Relaxed surfaces of ZrMoN (P4/nmm)

Miller indices refer to the conventional cell with roughly a = 3.2 Å, c = 7.8 Å. A slab's termination, or an adsorbate's site, needn't be the most stable one. Unless it was free, the lattice is the bulk crystal's, which may come from another functional.

A (110) slab (10 Mo, 10 N and 10 Zr atoms), relaxed in PBEsol:
30
Lattice="4.523 0 0 0 7.7277 0 0 0 24.0461" pbc="T T F"
N 0 1.087 7.411
N 2.262 6.641 7.411
Zr 2.262 1.102 7.588
Mo 0 3.185 7.629
Mo 2.262 4.543 7.629
Zr 0 6.625 7.588
N 2.262 1.042 9.749
N 0 6.686 9.749
Zr 0 1.221 9.781
Mo 2.262 3.206 9.756
Mo 0 4.522 9.756
Zr 2.262 6.506 9.781
N 0 1.049 12.023
Zr 2.262 1.186 12.023
Mo 0 3.207 12.023
Mo 2.262 4.521 12.023
Zr 0 6.542 12.023
N 2.262 6.679 12.023
N 2.262 1.042 14.297
Zr 0 1.221 14.265
Mo 2.262 3.206 14.29
Mo 0 4.522 14.29
Zr 2.262 6.506 14.265
N 0 6.686 14.297
Mo 0 3.185 16.417
Mo 2.262 4.543 16.417
Zr 2.262 1.102 16.458
Zr 0 6.625 16.458
N 0 1.087 16.635
N 2.262 6.641 16.635

A (211) slab (16 Mo, 16 N and 16 Zr atoms), relaxed in PBEsol:
48
Lattice="7.1515 0 0 -2.8606 7.859 0 0 0 25.983" pbc="T T F"
Zr 3.331 1.801 7.664
N 0.477 7.613 7.942
Mo 5.324 4.128 8.068
N 5.362 2.011 8.161
Mo 0.295 5.582 8.391
Zr 2.528 7.697 8.743
Zr 0.285 2.24 9.001
Mo 2.49 4.421 9.246
N 0.327 0.078 9.32
N 2.494 2.258 9.557
Mo 4.639 5.851 9.715
Zr 2.445 0.043 10.029
Zr 4.636 2.568 10.342
Mo -0.355 4.646 10.643
N 4.65 0.321 10.709
N -0.35 2.514 11.044
Mo 1.792 6.053 11.104
Zr 6.794 0.308 11.52
Zr 1.801 2.797 11.702
N 1.784 0.595 12.127
Mo 3.933 4.908 12.051
N 3.942 2.783 12.446
Mo -1.067 6.338 12.532
Zr 3.928 0.574 12.857
Zr -1.067 3.07 13.126
N 6.07 0.862 13.537
Mo 1.067 5.165 13.451
N 1.077 3.049 13.856
Mo 3.218 6.596 13.932
Zr 1.06 0.848 14.281
Zr 3.218 3.336 14.463
N 3.211 1.13 14.939
Mo -1.792 5.451 14.879
N 5.362 3.324 15.274
Mo 0.355 6.857 15.34
Zr 5.376 1.076 15.641
Zr 0.415 3.601 15.954
Mo 2.513 5.652 16.268
N 0.366 1.387 16.426
N 2.534 3.566 16.663
Mo -2.49 7.083 16.737
Zr 2.575 1.404 16.982
Zr 4.624 3.807 17.24
Mo -0.295 5.921 17.592
N 4.65 1.633 17.822
Mo 1.827 7.375 17.915
N -0.477 3.891 18.041
Zr -0.47 1.844 18.319

A (210) slab (16 Mo, 16 N and 16 Zr atoms), relaxed in PBEsol:
48
Lattice="7.1515 0 0 0 7.7277 0 0 0 25.7273" pbc="T T F"
N 0.51 1.124 7.518
Zr 0.522 6.757 7.598
Mo 0.41 3.181 7.701
N 2.521 6.679 8.145
Mo 2.409 4.499 8.316
Zr 2.526 1.21 8.358
N 4.636 1.106 8.904
Mo 4.649 3.21 8.995
Zr 4.566 6.645 9.005
N 6.777 6.708 9.546
Zr 6.751 1.23 9.619
Mo 6.791 4.557 9.631
N 1.794 1.053 10.372
Mo 1.767 3.208 10.375
Zr 1.772 6.521 10.389
Mo 3.95 4.516 11.043
Zr 3.936 1.228 11.146
N 3.94 6.688 11.058
N 6.076 1.063 11.797
Mo 6.083 3.207 11.798
Zr 6.091 6.555 11.761
Zr 1.067 1.205 12.521
Mo 1.072 4.529 12.51
N 1.078 6.688 12.502
N 3.213 1.039 13.225
Mo 3.219 3.199 13.218
Zr 3.224 6.523 13.206
Mo 5.36 4.521 13.93
N 5.366 6.665 13.93
Zr 5.351 1.172 13.967
Zr 0.355 6.5 14.582
N 0.351 1.039 14.67
Mo 0.341 3.212 14.684
Zr 2.519 1.206 15.339
Mo 2.524 4.52 15.352
N 2.497 6.675 15.355
Mo 4.652 3.171 16.097
Zr 4.691 6.498 16.108
N 4.666 1.019 16.181
Zr 6.877 1.083 16.722
Mo 6.793 4.518 16.732
N 6.807 6.622 16.823
Mo 1.882 3.228 17.412
Zr 1.765 6.518 17.37
N 1.77 1.049 17.582
Mo 3.881 4.547 18.026
Zr 3.769 0.971 18.129
N 3.781 6.603 18.209

A (322) slab (24 Mo, 24 N and 24 Zr atoms), relaxed in PBEsol:
72
Lattice="8.3634 0 0 3.6692 10.9322 0 0 0 25.3355" pbc="T T F"
N 4.2 10.31 7.662
Zr 7.719 4.273 8.031
Zr 0.945 1.35 8.077
Mo 6.332 6.956 8.077
Mo 5.787 9.391 8.115
N 1.343 3.597 8.281
N 8.297 6.33 8.268
Mo 3.83 0.318 8.839
Zr 8.803 8.481 8.839
Mo 3.251 2.909 8.923
Zr 1.95 5.666 8.913
N 9.453 10.604 9.087
N 10.839 7.793 9.211
Zr 6.312 1.801 9.614
Mo 5.042 4.625 9.591
Zr 11.491 9.898 9.554
Mo 4.434 7.166 9.737
N 8.417 1.131 10.037
N 7.075 3.937 10.013
Zr 7.525 6.13 10.502
Mo 6.316 8.847 10.501
Mo 2.031 0.47 10.606
Zr 9.166 3.241 10.585
N 8.32 8.199 10.934
N 9.634 5.428 10.953
Mo 3.875 2.215 11.282
Zr 8.773 10.381 11.35
Mo 3.278 4.762 11.422
Zr 10.387 7.505 11.474
N 5.876 1.545 11.74
N 10.869 9.692 11.764
Zr 7.932 0.839 12.249
Zr 6.331 3.727 12.171
Mo 5.093 6.476 12.169
Mo 4.472 9.029 12.294
N 8.419 3.022 12.669
N 7.085 5.809 12.666
Mo 6.337 10.735 13.041
Zr 7.572 7.992 13.086
Mo 2.048 2.355 13.166
Zr 9.173 5.104 13.164
N 9.627 7.287 13.596
N 8.304 10.072 13.571
Zr 5.117 1.326 13.862
Mo 3.863 4.069 13.913
Zr 10.4 9.383 13.986
Mo 3.265 6.617 14.054
N 7.184 0.632 14.402
N 5.87 3.404 14.383
Mo 5.11 8.361 14.729
Zr 7.979 2.702 14.833
Zr 6.338 5.591 14.751
Mo 4.494 10.916 14.834
N 8.429 4.895 15.322
N 7.087 7.7 15.299
Mo 2.707 1.665 15.598
Mo 2.098 4.206 15.745
Zr 9.192 7.031 15.721
Zr 7.682 9.866 15.781
N 4.664 1.038 16.124
N 9.72 9.16 16.248
Zr 5.19 3.166 16.422
Mo 3.889 5.922 16.413
Zr 6.701 0.351 16.496
Mo 3.311 8.514 16.497
N 7.206 2.501 17.067
N 5.798 5.235 17.054
Mo 5.022 10.373 17.22
Mo 0.808 1.876 17.258
Zr 7.785 4.559 17.305
Zr 6.195 7.482 17.258
N 6.609 9.454 17.673

A (210) slab (32 Mo, 32 N and 32 Zr atoms), relaxed in PBEsol:
96
Lattice="7.7277 0 0 0 14.3031 0 0 0 26.4425" pbc="T T F"
N 1.108 0.173 7.515
Zr 6.743 0.165 7.608
Mo 3.181 0.26 7.703
N 6.63 5.235 8.213
N 6.656 12.477 8.166
Zr 1.01 5.238 8.304
Mo 4.488 12.574 8.348
Mo 4.565 5.324 8.395
Zr 1.179 12.468 8.372
N 1.078 3.265 8.868
N 1.071 10.327 8.875
Zr 6.563 3.223 9.019
Mo 3.255 3.31 8.969
Zr 6.595 10.416 9.044
Mo 3.188 10.397 9.081
N 6.705 1.047 9.564
Zr 1.229 1.112 9.604
Mo 4.545 1.059 9.63
N 6.625 8.286 9.608
Mo 4.518 8.246 9.696
Zr 1.095 8.316 9.726
N 1.03 6.1 10.262
Mo 3.18 6.095 10.343
Zr 6.503 6.14 10.309
N 1.041 13.225 10.369
Mo 3.198 13.24 10.393
Zr 6.512 13.239 10.406
Mo 4.524 3.94 11.043
N 6.684 3.927 11.05
Zr 1.222 3.943 11.09
Mo 4.517 11.092 11.099
N 6.683 11.083 11.093
Zr 1.221 11.088 11.153
N 1.065 1.79 11.778
Mo 3.207 1.787 11.779
Zr 6.556 1.761 11.776
N 1.037 8.937 11.791
Mo 3.209 8.921 11.775
Zr 6.501 8.957 11.836
Zr 1.176 6.79 12.481
Mo 4.524 6.793 12.486
N 6.67 6.788 12.47
Zr 1.194 13.946 12.516
Mo 4.526 13.95 12.541
N 6.68 13.953 12.544
N 1.043 4.642 13.202
Mo 3.201 4.65 13.206
Zr 6.529 4.639 13.201
N 1.043 11.806 13.24
Mo 3.201 11.799 13.237
Zr 6.529 11.81 13.241
Zr 1.194 2.503 13.927
Mo 4.526 2.499 13.901
N 6.68 2.496 13.898
Zr 1.176 9.658 13.962
Mo 4.524 9.656 13.956
N 6.67 9.66 13.973
Zr 6.501 7.491 14.606
N 1.065 0.355 14.665
Mo 3.207 0.359 14.663
Zr 6.556 0.384 14.667
N 1.037 7.512 14.651
Mo 3.209 7.528 14.667
Zr 1.221 5.36 15.289
Mo 4.517 5.356 15.344
N 6.683 5.365 15.35
Zr 1.222 12.506 15.352
Mo 4.524 12.508 15.399
N 6.684 12.522 15.393
Mo 3.198 3.209 16.049
Zr 6.512 3.209 16.037
N 1.041 3.224 16.073
Zr 6.503 10.309 16.133
Mo 3.18 10.354 16.1
N 1.03 10.349 16.18
Zr 1.095 8.133 16.716
Mo 4.518 8.203 16.746
Zr 1.229 1.033 16.839
Mo 4.545 1.087 16.813
N 6.625 8.163 16.834
N 6.705 1.099 16.879
Zr 6.595 6.033 17.398
Mo 3.188 6.052 17.362
Zr 6.563 13.225 17.424
Mo 3.255 13.139 17.473
N 1.071 6.121 17.568
N 1.078 13.184 17.574
Mo 4.565 11.124 18.048
Mo 4.488 3.874 18.095
Zr 1.179 3.98 18.07
Zr 1.01 11.211 18.139
N 6.63 11.213 18.229
N 6.656 3.971 18.277
Mo 3.181 1.885 18.74
Zr 6.743 1.98 18.835
N 1.108 1.972 18.927

A (312) slab (22 Mo, 22 N and 22 Zr atoms), relaxed in PBEsol:
66
Lattice="8.9541 0 0 4.3846 9.0227 0 0 0 26.3676" pbc="T T F"
Zr 7.544 7.661 7.692
N 5.76 6.734 8.13
Mo 10.547 7.143 8.225
N 8.722 6.095 8.445
Zr 2.085 1.559 8.63
Mo 3.891 6.019 8.687
Mo 5.097 0.824 9.035
N 9.234 0.691 9.128
Zr 6.82 5.121 9.186
N 7.546 8.923 9.429
Zr 9.903 4.557 9.557
Mo 11.769 8.852 9.576
Mo 3.929 3.705 9.926
N 8.025 3.531 10.035
Zr 5.599 7.944 10.072
N 2.053 2.747 10.397
Mo 6.196 2.563 10.534
Zr 8.842 7.329 10.471
Mo 11.717 6.531 10.884
Zr 9.066 1.813 11.024
N 6.896 6.3 11.005
Zr 3.317 1.093 11.407
Mo 5.022 5.364 11.542
N 9.855 5.55 11.46
Mo 6.207 0.309 11.878
N 1.373 0.14 11.98
Zr 7.903 4.572 12.092
Zr 2.184 3.927 12.391
N 8.719 8.374 12.436
Mo 12.868 8.218 12.547
Mo 5.044 3.126 12.849
N 9.186 2.969 12.97
Zr 6.768 7.402 13.012
N 3.195 2.168 13.398
Zr 9.998 6.757 13.356
Mo 7.337 2.011 13.518
Mo 3.898 5.941 13.821
N 8.046 5.785 13.932
Zr 1.243 1.21 13.977
Zr 4.478 0.565 14.276
N 11.008 4.997 14.388
Mo 6.174 4.828 14.49
Mo 11.744 8.796 14.826
N 6.91 8.61 14.907
Zr 9.064 4.044 14.96
Zr 3.315 3.324 15.344
N 9.87 7.859 15.362
Mo 5.049 7.628 15.483
Mo 6.185 2.574 15.833
Zr 7.924 6.83 15.897
N 1.374 2.389 15.97
N 4.356 1.606 16.332
Zr 11.166 6.216 16.296
Mo 8.452 1.431 16.442
Zr 2.478 0.58 16.81
Mo 4.997 5.308 16.792
N 9.219 5.237 16.938
Zr 5.561 0.015 17.181
N 3.147 4.446 17.24
Mo 7.284 4.312 17.333
Zr 10.296 3.578 17.737
Mo 12.874 8.141 17.681
N 8.044 8.065 17.923
Mo 6.219 7.016 18.143
N 11.006 7.425 18.238
Zr 9.222 6.498 18.676

A (311) slab (22 Mo, 22 N and 22 Zr atoms), relaxed in PBEsol:
66
Lattice="8.3634 0 0 3.6692 9.4248 0 0 0 25.8615" pbc="T T F"
Mo 7.574 7.255 7.738
N 9.517 6.747 7.805
Zr 7.746 1.952 7.94
N 1.339 1.216 8.085
Zr 3.113 5.992 8.168
Mo 3.191 0.257 8.413
Mo 6.281 4.661 8.616
N 8.27 3.764 8.752
Zr 9.965 8.567 8.884
N 3.67 7.744 9.057
Zr 1.97 2.978 9.165
Mo 5.67 6.987 9.371
Mo 5.05 1.788 9.486
N 7.093 1.075 9.743
Zr 8.755 5.767 9.744
N 2.509 5.016 9.978
Zr 0.783 0.173 10.056
Mo 4.495 4.226 10.271
Mo 7.528 8.442 10.511
Zr 7.536 3.024 10.823
N 9.526 7.679 10.801
N 1.279 2.214 11.051
Zr 3.24 6.86 11.134
Mo 3.287 1.441 11.327
Mo 6.32 5.676 11.513
Zr 6.341 0.262 11.781
N 8.308 4.902 11.804
Zr 2.029 4.112 12.072
N 3.718 8.863 12.067
Mo 5.71 8.09 12.359
Mo 5.097 2.901 12.511
N 7.097 2.126 12.792
Zr 8.772 6.893 12.783
Zr 0.814 1.314 13.078
N 2.489 6.081 13.069
Mo 4.489 5.306 13.35
Mo 3.877 0.116 13.502
Zr 7.558 4.094 13.789
N 9.538 8.768 13.794
N 9.642 3.305 14.057
Zr 3.245 7.944 14.081
Mo 3.266 2.53 14.348
Mo 6.299 6.766 14.535
Zr 6.347 1.346 14.727
N 8.308 5.993 14.811
Zr 2.05 5.182 15.038
N 8.424 0.527 15.061
Mo 5.727 9.189 15.351
Mo 5.091 3.981 15.59
Zr 8.804 8.033 15.806
N 7.078 3.19 15.884
Zr 9.195 2.44 16.118
N 10.857 7.131 16.119
Mo 4.536 6.419 16.376
Mo 3.917 1.219 16.491
Zr 7.617 5.228 16.697
N 5.916 0.462 16.805
Zr 11.654 9.064 16.978
N 9.679 4.442 17.109
Mo 3.305 3.546 17.245
Mo 6.396 7.949 17.449
Zr 6.474 2.214 17.693
N 8.247 6.991 17.776
Zr 10.204 6.254 17.921
Mo 2.012 0.952 18.123
N 8.433 1.46 18.057

A (310) slab (22 Mo, 22 N and 22 Zr atoms), relaxed in PBEsol:
66
Lattice="7.7277 0 0 0 10.1138 0 0 0 25.1138" pbc="T T F"
N 6.637 3.655 7.526
N 1.091 8.712 7.526
Zr 1.012 3.655 7.624
Zr 6.716 8.712 7.624
Mo 4.562 3.565 7.695
Mo 3.165 8.622 7.695
N 6.658 0.461 8.47
N 1.07 5.518 8.47
Mo 4.474 0.409 8.555
Zr 1.179 0.465 8.619
Mo 3.254 5.466 8.555
Zr 6.549 5.522 8.619
Mo 3.182 2.526 9.514
Zr 6.5 2.474 9.48
N 1.025 2.552 9.451
Zr 1.228 7.531 9.48
Mo 4.546 7.582 9.514
N 6.703 7.609 9.451
Mo 4.518 4.546 10.522
N 6.68 4.547 10.536
N 1.048 9.604 10.536
Mo 3.21 9.603 10.522
Zr 1.217 4.535 10.574
Zr 6.511 9.592 10.574
Zr 1.176 1.538 11.546
N 6.664 1.515 11.545
N 1.064 6.572 11.545
Zr 6.551 6.595 11.546
Mo 4.52 1.514 11.556
Mo 3.208 6.571 11.556
N 1.033 3.54 12.557
Mo 3.195 3.54 12.557
Zr 6.514 3.54 12.557
Zr 1.213 8.597 12.557
Mo 4.532 8.597 12.557
N 6.695 8.597 12.557
N 1.064 0.508 13.569
Mo 3.208 0.509 13.558
Zr 6.551 0.484 13.568
Zr 1.176 5.541 13.568
Mo 4.52 5.566 13.558
N 6.664 5.565 13.569
Zr 1.217 2.545 14.54
Zr 6.511 7.602 14.54
Mo 4.518 2.533 14.592
N 6.68 2.533 14.578
N 1.048 7.59 14.578
Mo 3.21 7.59 14.592
Mo 3.182 4.554 15.6
Zr 6.5 4.605 15.634
Mo 4.546 9.611 15.6
Zr 1.228 9.662 15.634
N 1.025 4.527 15.663
N 6.703 9.584 15.663
Zr 6.549 1.557 16.494
Zr 1.179 6.614 16.494
N 1.07 1.562 16.644
Mo 3.254 1.614 16.558
N 6.658 6.619 16.644
Mo 4.474 6.671 16.558
Mo 4.562 3.514 17.419
Mo 3.165 8.571 17.419
Zr 1.012 3.424 17.489
Zr 6.716 8.481 17.489
N 6.637 3.424 17.587
N 1.091 8.481 17.587

A (322) slab (24 Mo, 24 N and 24 Zr atoms), relaxed in PBEsol:
72
Lattice="8.3634 0 0 3.6692 10.9322 0 0 0 25.4137" pbc="T T F"
N 9.792 8.868 7.618
Zr 10.132 10.857 8.03
Mo 5.099 2.707 8.148
Zr 3.26 8.158 8.086
Mo 4.662 5.141 8.183
N 7.067 2.111 8.294
N 3.815 10.231 8.36
Zr 7.594 4.21 8.889
Mo 6.262 6.93 8.887
Zr 0.702 1.417 8.953
Mo 5.711 9.592 9.006
N 1.26 3.538 9.237
N 8.249 6.302 9.167
Zr 8.798 8.444 9.465
Mo 3.831 0.377 9.637
Zr 1.932 5.59 9.749
Mo 3.19 2.905 9.789
N 9.511 10.585 10.038
N 10.863 7.808 10.065
Zr 6.292 1.861 10.545
Mo 5.109 4.584 10.507
Mo 4.468 7.14 10.62
Zr 11.619 9.918 10.642
N 8.4 1.162 10.995
N 7.108 3.929 10.972
Mo 6.331 8.88 11.316
Zr 7.542 6.123 11.405
Mo 2.054 0.5 11.47
Zr 9.168 3.223 11.513
N 9.632 5.427 11.815
N 8.321 8.208 11.752
Mo 3.872 2.216 12.213
Zr 8.77 10.374 12.214
Zr 10.371 7.518 12.282
Mo 3.252 4.767 12.357
N 5.865 1.532 12.695
N 10.862 9.696 12.719
Zr 6.356 3.71 13.132
Mo 5.112 6.461 13.057
Zr 7.956 0.854 13.199
Mo 4.491 9.012 13.2
N 7.095 5.8 13.599
N 8.405 3.02 13.662
Zr 7.559 8.005 13.9
Mo 6.309 10.728 13.944
Zr 9.185 5.105 14.009
Mo 2.032 2.348 14.098
N 9.619 7.299 14.442
N 8.327 10.066 14.419
Zr 5.108 1.31 14.772
Mo 3.896 4.088 14.794
Mo 3.255 6.644 14.907
Zr 10.435 9.367 14.868
N 5.864 3.42 15.349
N 7.216 0.643 15.376
Mo 5.174 8.323 15.625
Zr 6.432 5.638 15.665
Mo 4.533 10.851 15.777
Zr 7.929 2.784 15.949
N 8.478 4.926 16.247
N 7.103 7.69 16.177
Mo 2.652 1.636 16.408
Mo 2.101 4.298 16.527
Zr 9.133 7.018 16.525
Zr 7.662 9.811 16.46
N 4.549 0.997 17.053
N 9.66 9.117 17.119
Mo 3.701 6.087 17.231
Zr 5.104 3.07 17.328
Mo 3.265 8.521 17.265
Zr 6.595 0.371 17.384
N 6.935 2.36 17.796
